Relaxed structures from a DFT study of the aqueous cleavage of the Ge-H bond of Ge(GeH3)3-H (a cluster model of germanium) by OH⁻; 3 further explicit waters

They can include metastable forms and fragments. Learned potentials proposed many of the starting structures.

The reactants' complex (4 Ge, 17 H and 4 O atoms, charge -1, singlet), relaxed in B3LYP-D4 in a continuum of water:
25
pbc="F F F"
Ge -2.446 0.562 0.357
Ge -0.925 -0.792 -0.982
Ge -2.203 -2.245 -2.464
Ge 0.513 0.66 -2.31
H -0.061 -1.679 -0.055
O 2.811 2.477 3.295
O -0.043 -0.712 2.906
O 1.453 1.005 1.637
O 2.857 -0.693 0.244
H -3.196 -0.294 1.4
H -1.699 1.69 1.098
H -3.499 1.215 -0.566
H -3.08 -1.399 -3.412
H -1.272 -3.12 -3.333
H -3.134 -3.186 -1.668
H 1.656 -0.133 -2.98
H 1.135 1.783 -1.455
H -0.323 1.322 -3.428
H 2.284 1.921 2.622
H 0.519 -0.031 2.399
H -0.39 -1.295 2.215
H 0.906 1.537 1.041
H 3.637 2.7 2.842
H 2.202 -1.274 -0.168
H 2.299 -0.019 0.766

The products' complex (4 Ge, 17 H and 4 O atoms, charge -1, singlet), relaxed in B3LYP-D4 in a continuum of water:
25
pbc="F F F"
Ge 0.163 1.762 1.93
Ge -0.411 -0.196 0.567
Ge -2.614 0.142 -0.459
Ge -0.506 -2.172 2.019
H 0.287 2.756 -1.745
O 0.826 -0.442 -0.695
O -0.012 -0.066 -3.138
O 1.897 -2.825 -0.734
O 2.854 1.204 -0.569
H -0.786 1.894 3.144
H 1.607 1.658 2.478
H 0.071 3.077 1.124
H -2.656 1.412 -1.339
H -3.703 0.296 0.629
H -3.017 -1.056 -1.35
H -0.776 -3.461 1.206
H -1.633 -2.042 3.07
H 0.82 -2.384 2.787
H -0.208 3.103 -2.207
H 0.302 -0.204 -2.184
H -0.201 0.882 -3.191
H 1.463 -1.908 -0.707
H 1.212 -3.427 -0.41
H 2.064 0.57 -0.593
H 2.957 1.428 0.367

An intermediate (4 Ge, 17 H and 4 O atoms, charge -1, singlet), relaxed in B3LYP-D4 in a continuum of water:
25
pbc="F F F"
Ge -0.015 2.478 -1.624
Ge 0.798 0.696 -0.149
Ge 2.974 1.222 0.823
Ge 0.848 -1.496 -1.24
H -2.627 0.199 0.723
O -0.298 0.598 1.326
O -2.856 0.094 -1.753
O 0.208 -1.76 2.572
O -2.329 -2.282 1.292
H 1.066 3.57 -1.784
H -1.278 3.13 -1.028
H -0.352 1.932 -3.027
H 2.918 2.552 1.605
H 4.031 1.358 -0.293
H 3.427 0.108 1.79
H 1.883 -1.472 -2.387
H 1.261 -2.599 -0.242
H -0.52 -1.88 -1.843
H -1.273 0.455 1.057
H -2.076 -0.405 -2.041
H -2.756 0.135 -0.751
H 0.07 -0.866 2.16
H 0.853 -2.192 1.991
H -1.474 -2.251 1.769
H -2.483 -1.325 1.052
